Relaxed point defects in CdAl4As4S (R3m)

Each is one defect in a periodic cell, named by the atoms that it adds and removes. Nearby atoms may have rearranged, and its site needn't be the most stable one. Unless it was free, the lattice is the bulk crystal's, which may come from another functional.

Al in place of one S atom (Al29As28Cd7S6, charge +2, atomic moments summing to 0.4 μB), relaxed in r2SCAN:
70
Lattice="-8.0586 -6.9789 0 2.0146 -10.4684 0 0 -2.3263 16.5496" pbc="T T T"
S 0.061 -11.648 1.081
S -1.873 -8.218 1.051
S -6.041 -8.036 1.081
S -4.164 -4.646 1.054
S -4.224 -11.817 1.155
S 0.163 -4.821 1.161
Al -6.071 -13.03 1.766
Al -6.061 -8.084 3.349
Al -1.997 -8.092 3.319
Al -4.051 -4.596 3.324
Al 0.003 -11.585 3.359
Al -3.978 -11.529 3.441
Al -0.072 -4.547 3.444
Al -6.052 -15.027 3.542
As -4.023 -16.23 4.149
As -0.006 -9.257 4.148
As -4.02 -9.209 4.142
As -2.045 -5.778 4.139
As -1.995 -12.756 4.158
As 0.001 -2.245 4.182
As -6.046 -12.641 4.312
Al -4.041 -16.255 6.647
Al -2.01 -12.76 6.639
Al -4.021 -9.262 6.627
Al 0.004 -9.276 6.641
Al -2.032 -5.779 6.624
Al -0.014 -2.293 6.658
Al -6.049 -12.753 6.834
As -6.044 -17.419 7.431
As -4.008 -13.939 7.45
As -6.034 -10.408 7.447
As -2.012 -10.438 7.414
As -0.023 -6.96 7.444
As -4.025 -6.95 7.425
As -2.017 -3.471 7.429
Al -6.046 -17.44 9.898
Al -4.023 -13.963 9.924
Al -6.04 -10.456 9.916
Al -2.018 -10.463 9.886
Al -4.021 -6.978 9.901
Al -0.009 -6.984 9.92
Al -2.022 -3.496 9.9
As -6.04 -15.124 10.701
As -2.009 -15.136 10.713
As -4.02 -11.633 10.686
As -0.001 -11.64 10.661
As -2.007 -8.156 10.714
As -6.034 -8.137 10.675
As 0.005 -4.654 10.684
Al -4.028 -11.642 13.146
Al -0.006 -11.649 13.112
Al -6.035 -8.147 13.119
Al 0.015 -4.679 13.143
Al -6.042 -15.173 13.16
Al -2.005 -15.161 13.177
Al -2.025 -8.191 13.187
As -6.03 -12.83 13.907
As -2.015 -12.831 13.924
As -1.984 -5.856 13.929
As 0.007 -2.346 13.881
As -4.024 -16.321 13.965
As 0.013 -9.353 13.964
As -4.036 -9.332 13.954
Cd -4.486 -17.014 16.434
Cd -6.086 -12.596 16.443
Cd 0.451 -10.012 16.45
Cd -6.034 -19.656 16.479
Cd -1.974 -12.867 16.481
Cd -3.885 -9.324 16.524
Cd -2.222 -5.782 16.46

Al in place of one S atom (Al29As28Cd7S6, charge -2, atomic moments summing to 0.4 μB), relaxed in r2SCAN:
70
Lattice="-8.0586 -6.9789 0 2.0146 -10.4684 0 0 -2.3263 16.5496" pbc="T T T"
Cd -5.985 -10.651 0.046
Cd -4.085 -6.942 0.026
Cd -1.982 -3.303 0.014
Cd -2.013 -10.486 0.065
S -3.965 -11.805 1.085
S 0.115 -11.487 1.091
S -5.997 -8.296 1.096
S -2.13 -8.153 1.106
S -3.904 -4.621 1.1
S -0.066 -4.587 1.096
Al -6.239 -15.033 1.152
Al -4.023 -11.668 3.335
Al 0.022 -11.605 3.339
Al -6.019 -8.163 3.345
Al 0.017 -4.656 3.343
Al -2.011 -8.156 3.352
Al -4.003 -4.659 3.351
Al -6.02 -15.146 3.538
As -1.984 -12.801 4.149
As -6.031 -12.767 4.234
As -4.01 -9.341 4.169
As -5.973 -5.856 4.214
As -1.985 -5.829 4.16
As 0.019 -2.327 4.159
As -0.029 -9.328 4.259
Al -3.999 -16.303 6.64
Al -2.01 -12.799 6.608
Al -4.031 -9.321 6.624
Al -2.001 -5.821 6.609
Al 0.005 -2.318 6.612
Al -6.043 -12.765 6.654
Al -0.043 -9.329 6.673
As -6.041 -17.448 7.437
As -4.017 -13.963 7.433
As -4 -6.992 7.436
As 0.007 -6.987 7.438
As -1.999 -3.493 7.416
As -6.044 -10.454 7.469
As -2.041 -10.498 7.483
Al -6.062 -17.445 9.895
Al -4.032 -13.95 9.894
Al -6.055 -10.46 9.916
Al -2.048 -10.474 9.932
Al -4.036 -6.965 9.878
Al -0.016 -6.984 9.888
Al -2.012 -3.483 9.876
As -6.046 -15.116 10.685
As -2.002 -15.107 10.68
As -4.049 -11.639 10.742
As -0.014 -11.638 10.697
As -6.041 -8.132 10.668
As -2.043 -8.13 10.685
As -0.004 -4.668 10.691
Al -6.079 -8.118 13.123
Al -2.07 -8.114 13.148
Al -6.071 -15.118 13.16
Al -2.025 -15.086 13.154
Al -4.057 -11.628 13.22
Al -0.024 -11.612 13.176
Al -0.016 -4.656 13.162
As -4.02 -16.262 13.875
As -0.067 -9.267 13.853
As -0.011 -2.34 13.874
As -6.064 -12.807 13.988
As -2.025 -12.78 13.994
As -4.069 -9.285 13.964
As -2.034 -5.794 13.96
Cd -7.708 -9.035 16.445
Cd -4.122 -16.705 16.453
Cd -0.022 -9.318 16.452

Al in place of one Cd atom (Al29As28Cd6S7, charge +1), relaxed in r2SCAN:
70
Lattice="-8.0586 -6.9789 0 2.0146 -10.4684 0 0 -2.3263 16.5496" pbc="T T T"
Al -6.045 -17.445 0.139
S -6.05 -15.305 1.015
S 0.161 -11.535 1.016
S -6.202 -8.046 1.015
S -4.035 -11.637 1.076
S -2.056 -8.154 1.092
S 0.012 -4.682 1.091
S -4.012 -4.62 1.09
Al -6.053 -15.16 3.35
Al -4.036 -11.632 3.349
Al 0.032 -11.607 3.352
Al -6.084 -8.121 3.351
Al -2.039 -8.138 3.364
Al -0.006 -4.669 3.363
Al -4.023 -4.641 3.362
As -6.039 -12.824 4.119
As -1.991 -12.775 4.118
As -4.058 -9.304 4.126
As -6.037 -5.811 4.15
As -0.01 -9.3 4.157
As -2.018 -5.821 4.164
As 0.001 -2.339 4.15
Al -4.034 -16.286 6.632
Al -6.049 -12.811 6.61
Al -2.003 -12.783 6.609
Al -4.045 -9.305 6.619
Al -0.005 -9.301 6.641
Al -2.026 -5.82 6.64
Al -0.005 -2.328 6.631
As -6.043 -17.452 7.435
As -4.016 -13.956 7.408
As -6.047 -10.484 7.419
As -2.014 -10.468 7.43
As -4.037 -6.99 7.443
As 0.001 -6.976 7.441
As -2.013 -3.492 7.433
Al -6.046 -17.448 9.908
Al -4.027 -13.954 9.883
Al -6.047 -10.472 9.896
Al -2.003 -10.473 9.911
Al -4.048 -6.992 9.919
Al -0.002 -6.959 9.917
Al -2.016 -3.488 9.906
As -6.037 -15.117 10.693
As -2.014 -15.128 10.694
As -4.021 -11.633 10.693
As 0.022 -11.645 10.744
As -6.062 -8.163 10.743
As -2.009 -8.143 10.699
As 0.004 -4.63 10.744
Al -6.044 -15.113 13.156
Al -2.019 -15.124 13.156
Al -4.025 -11.627 13.155
Al 0.008 -11.632 13.223
Al -6.056 -8.15 13.222
Al -2.014 -8.14 13.159
Al 0.002 -4.636 13.222
As -4.031 -16.283 13.947
As -2.012 -12.804 13.947
As -2.012 -5.816 13.949
As -6.03 -12.791 13.95
As -4.019 -9.308 13.953
As 0.009 -9.298 13.954
As 0.003 -2.326 14.204
Cd -4.019 -16.288 16.513
Cd -6.057 -12.804 16.517
Cd -2.031 -12.787 16.512
Cd -4.033 -9.261 16.52
Cd -0.046 -9.326 16.522
Cd -1.98 -5.822 16.519

S in place of one As atom (Al64As63Cd16S17, charge +1), relaxed in r2SCAN:
160
Lattice="-16.1171 0 0 -8.0586 -13.9579 0 -8.0586 4.6526 16.5496" pbc="T T T"
Cd -16.116 -13.954 0.004
Cd -20.112 -13.942 0.015
Cd -12.12 -13.946 0.016
Cd -18.122 -10.461 0.009
Cd -14.113 -10.462 0.009
Cd -22.134 -10.445 0.015
Cd -10.103 -10.447 0.015
Cd -20.143 -6.98 0.004
Cd -16.116 -6.989 0.009
Cd -12.091 -6.98 0.004
Cd -8.059 -6.97 0.004
Cd -18.134 -3.525 0.014
Cd -14.095 -3.523 0.014
Cd -10.064 -3.492 0.004
Cd -6.049 -3.495 0.004
Cd -16.117 0.001 0.065
S -20.139 -11.626 1.112
S -16.119 -11.634 1.113
S -12.097 -11.629 1.113
S -8.06 -11.629 1.07
S -18.133 -8.14 1.112
S -14.101 -8.142 1.113
S -10.074 -8.135 1.11
S -6.045 -8.133 1.11
S -16.115 -4.662 1.112
S -12.079 -4.657 1.11
S -8.058 -4.653 1.119
S -4.035 -4.657 1.11
S -14.1 -1.164 1.07
S -10.066 -1.168 1.11
S -6.052 -1.17 1.109
S -2.017 -1.166 1.071
Al -24.177 -11.634 3.361
Al -20.143 -11.628 3.382
Al -16.118 -11.632 3.38
Al -12.093 -11.63 3.383
Al -22.159 -8.139 3.379
Al -18.132 -8.141 3.38
Al -14.103 -8.143 3.38
Al -10.077 -8.141 3.38
Al -20.147 -4.656 3.38
Al -16.117 -4.657 3.382
Al -12.088 -4.656 3.379
Al -8.059 -4.653 3.389
Al -18.13 -1.162 3.362
Al -14.106 -1.161 3.361
Al -10.071 -1.162 3.379
Al -6.048 -1.163 3.379
As -24.176 -9.307 4.158
As -20.147 -9.303 4.174
As -16.118 -9.305 4.169
As -12.089 -9.304 4.174
As -22.161 -5.815 4.179
As -18.133 -5.816 4.174
As -14.102 -5.817 4.174
As -10.076 -5.816 4.178
As -20.146 -2.324 4.158
As -16.118 -2.323 4.156
As -12.092 -2.325 4.158
As -8.06 -2.324 4.179
As -18.131 1.162 4.156
As -14.106 1.163 4.155
As -10.074 1.164 4.174
As -6.047 1.163 4.174
Al -24.175 -9.31 6.63
Al -20.149 -9.303 6.64
Al -16.117 -9.306 6.633
Al -12.085 -9.305 6.639
Al -22.161 -5.816 6.647
Al -18.135 -5.813 6.639
Al -14.1 -5.815 6.639
Al -10.074 -5.817 6.646
Al -20.142 -2.323 6.63
Al -16.118 -2.322 6.629
Al -12.094 -2.324 6.63
Al -8.06 -2.326 6.646
Al -18.128 1.162 6.629
Al -14.106 1.161 6.629
Al -10.075 1.16 6.64
Al -6.045 1.16 6.639
As -26.189 -10.471 7.44
As -22.161 -10.471 7.437
As -18.132 -10.468 7.437
As -14.102 -10.468 7.437
As -24.176 -6.984 7.443
As -16.118 -6.978 7.436
As -22.156 -3.485 7.441
As -18.13 -3.486 7.44
As -14.107 -3.488 7.438
As -10.08 -3.486 7.441
As -20.143 0.003 7.436
As -16.118 0.001 7.44
As -12.092 0.001 7.44
As -20.143 -6.98 7.454
As -12.091 -6.981 7.453
As -8.06 0.005 7.454
Al -26.185 -10.466 9.904
Al -22.162 -10.467 9.902
Al -18.141 -10.476 9.895
Al -14.091 -10.476 9.895
Al -24.174 -6.979 9.909
Al -20.146 -6.979 9.919
Al -16.116 -6.967 9.894
Al -12.088 -6.979 9.918
Al -22.161 -3.489 9.907
Al -18.136 -3.487 9.904
Al -14.099 -3.49 9.902
Al -10.073 -3.49 9.907
Al -20.147 -0.003 9.901
Al -16.116 -0.001 9.904
Al -12.087 -0.007 9.905
Al -8.057 0 9.919
As -18.11 -8.154 10.718
As -14.122 -8.154 10.718
As -26.192 -8.141 10.715
As -22.157 -8.142 10.717
As -24.176 -4.652 10.714
As -20.146 -4.654 10.716
As -12.089 -4.654 10.717
As -16.118 -4.649 10.705
As -22.161 -1.16 10.717
As -18.133 -1.161 10.707
As -14.102 -1.165 10.708
As -10.07 -1.162 10.717
As -20.141 2.325 10.705
As -16.114 2.327 10.708
As -12.09 2.323 10.706
As -8.058 2.35 10.719
Al -26.194 -8.137 13.179
Al -22.15 -8.134 13.18
Al -18.137 -8.137 13.165
Al -14.099 -8.142 13.166
Al -24.175 -4.652 13.18
Al -20.144 -4.659 13.179
Al -12.088 -4.662 13.18
Al -16.116 -4.639 13.168
Al -22.169 -1.159 13.18
Al -18.13 -1.164 13.174
Al -14.096 -1.16 13.174
Al -10.065 -1.155 13.18
Al -20.135 2.325 13.168
Al -16.117 2.33 13.175
Al -12.092 2.321 13.169
Al -8.051 2.327 13.167
S -16.117 -9.304 13.949
As -28.231 -9.311 13.978
As -24.171 -9.302 13.97
As -20.116 -9.315 13.979
As -26.192 -5.815 13.973
As -22.156 -5.812 13.973
As -18.106 -5.834 13.978
As -14.126 -5.836 13.978
As -24.177 -2.323 13.973
As -20.146 -2.323 13.97
As -16.112 -2.32 13.969
As -12.085 -2.326 13.97
As -22.162 1.193 13.978
As -18.13 1.163 13.968
As -14.103 1.168 13.968
As -10.06 1.199 13.978

As in place of one S atom (Al64As65Cd16S15, charge -1), relaxed in r2SCAN:
160
Lattice="-16.1171 0 0 -8.0586 -13.9579 0 -8.0586 4.6526 16.5496" pbc="T T T"
Cd -18.129 -10.471 0.004
Cd -14.1 -10.464 0.004
Cd -16.121 -6.979 0.004
Cd -12.059 -6.959 0.014
Cd -8.058 -6.955 0
Cd -4.062 -6.963 0.015
Cd -10.05 -3.504 0.001
Cd -6.065 -3.502 0.002
Cd -8.055 -0.035 0.014
S -20.144 -11.634 1.107
S -16.114 -11.64 1.1
S -12.089 -11.631 1.107
S -8.062 -11.635 1.102
S -10.09 -8.18 1.108
S -6.031 -8.184 1.107
S -18.141 -8.141 1.1
S -14.098 -8.136 1.1
S -16.119 -4.655 1.107
As -8.058 -4.655 1.059
S -12.132 -4.647 1.107
S -3.986 -4.649 1.108
S -14.103 -1.16 1.102
S -2.012 -1.166 1.102
S -10.096 -1.132 1.108
S -6.017 -1.132 1.107
Al -24.178 -11.629 3.369
Al -20.142 -11.63 3.373
Al -16.117 -11.635 3.367
Al -12.093 -11.629 3.373
Al -22.16 -8.138 3.365
Al -18.135 -8.143 3.366
Al -14.103 -8.14 3.367
Al -10.08 -8.135 3.365
Al -20.15 -4.662 3.365
Al -16.119 -4.659 3.373
Al -12.088 -4.658 3.365
Al -8.06 -4.653 3.402
Al -18.134 -1.167 3.37
Al -14.1 -1.164 3.369
Al -10.065 -1.162 3.365
Al -6.05 -1.164 3.365
As -24.18 -9.302 4.158
As -20.147 -9.304 4.17
As -16.119 -9.306 4.153
As -12.093 -9.303 4.171
As -22.15 -5.825 4.191
As -18.133 -5.82 4.171
As -14.105 -5.817 4.171
As -10.089 -5.821 4.19
As -20.15 -2.33 4.158
As -16.117 -2.328 4.164
As -12.086 -2.326 4.158
As -8.058 -2.311 4.191
As -18.135 1.162 4.164
As -14.103 1.166 4.164
As -10.072 1.165 4.171
As -6.046 1.165 4.17
Al -24.179 -9.302 6.621
Al -20.147 -9.303 6.632
Al -16.118 -9.306 6.614
Al -12.091 -9.304 6.632
Al -22.152 -5.823 6.636
Al -18.133 -5.819 6.632
Al -14.101 -5.817 6.632
Al -10.085 -5.821 6.636
Al -20.15 -2.33 6.621
Al -16.117 -2.328 6.629
Al -12.085 -2.327 6.621
Al -8.058 -2.315 6.637
Al -18.134 1.162 6.629
Al -14.103 1.165 6.629
Al -10.071 1.163 6.632
Al -6.047 1.162 6.632
As -26.191 -10.467 7.432
As -22.165 -10.465 7.432
As -18.129 -10.465 7.426
As -14.109 -10.467 7.426
As -24.178 -6.979 7.438
As -20.142 -6.981 7.45
As -16.117 -6.984 7.425
As -12.094 -6.982 7.45
As -22.161 -3.49 7.439
As -18.134 -3.489 7.432
As -14.1 -3.488 7.432
As -10.074 -3.488 7.438
As -20.149 -0.004 7.431
As -16.118 0.001 7.431
As -12.088 -0.001 7.432
As -8.06 0.006 7.451
Al -26.189 -10.471 9.898
Al -22.163 -10.47 9.898
Al -18.129 -10.467 9.887
Al -14.105 -10.468 9.888
Al -24.175 -6.981 9.901
Al -20.143 -6.98 9.909
Al -16.116 -6.984 9.887
Al -12.089 -6.982 9.909
Al -22.16 -3.49 9.902
Al -18.13 -3.488 9.898
Al -14.102 -3.488 9.898
Al -10.074 -3.49 9.901
Al -20.144 -0.002 9.897
Al -16.117 -0.001 9.898
Al -12.09 -0.001 9.898
Al -8.059 0.002 9.91
As -26.19 -8.145 10.709
As -22.16 -8.143 10.709
As -18.127 -8.144 10.702
As -14.106 -8.146 10.702
As -24.176 -4.653 10.708
As -20.144 -4.651 10.709
As -16.116 -4.663 10.686
As -12.089 -4.652 10.709
As -22.16 -1.162 10.709
As -18.131 -1.163 10.703
As -14.103 -1.163 10.704
As -10.076 -1.162 10.709
As -20.154 2.33 10.686
As -16.117 2.326 10.703
As -12.08 2.332 10.686
As -8.059 2.331 10.702
Al -26.185 -8.146 13.18
Al -22.161 -8.144 13.18
Al -18.129 -8.14 13.169
Al -14.1 -8.142 13.169
Al -24.174 -4.652 13.179
Al -20.143 -4.645 13.18
Al -16.115 -4.646 13.152
Al -12.088 -4.648 13.18
Al -22.156 -1.162 13.18
Al -18.124 -1.157 13.18
Al -14.108 -1.158 13.181
Al -10.077 -1.163 13.18
Al -20.14 2.324 13.153
Al -16.115 2.32 13.18
Al -12.091 2.325 13.153
Al -8.057 2.328 13.169
As -16.116 -2.344 13.943
As -18.146 1.176 13.944
As -14.084 1.175 13.945
As -28.207 -9.307 13.955
As -24.173 -9.305 13.973
As -20.139 -9.306 13.954
As -16.115 -9.303 13.963
As -26.189 -5.815 13.967
As -22.158 -5.813 13.967
As -18.125 -5.815 13.954
As -14.106 -5.817 13.954
As -24.175 -2.323 13.967
As -20.145 -2.322 13.973
As -12.088 -2.324 13.974
As -22.16 1.171 13.955
As -10.072 1.171 13.954
Cd -28.201 -9.304 16.542
Cd -20.141 -9.3 16.542
Cd -30.216 -5.823 16.542
Cd -18.134 -5.814 16.541
Cd -22.168 1.165 16.542
Cd -10.071 1.16 16.54
Cd -8.059 4.652 16.547
